Relaxed crystal structures

CoF3 (C2/c), relaxed in r2SCAN+U:
{"group": "C2/c", "cell": {"a": 8.714, "b": 4.946, "c": 7.316, "beta": 142.44}, "sites": [["Co", "4a", 0, 0, 0], ["F", "4e", 0, 0.1166, 0.25], ["F", "8f", 0.3122, 0.2005, 0.2529]]}
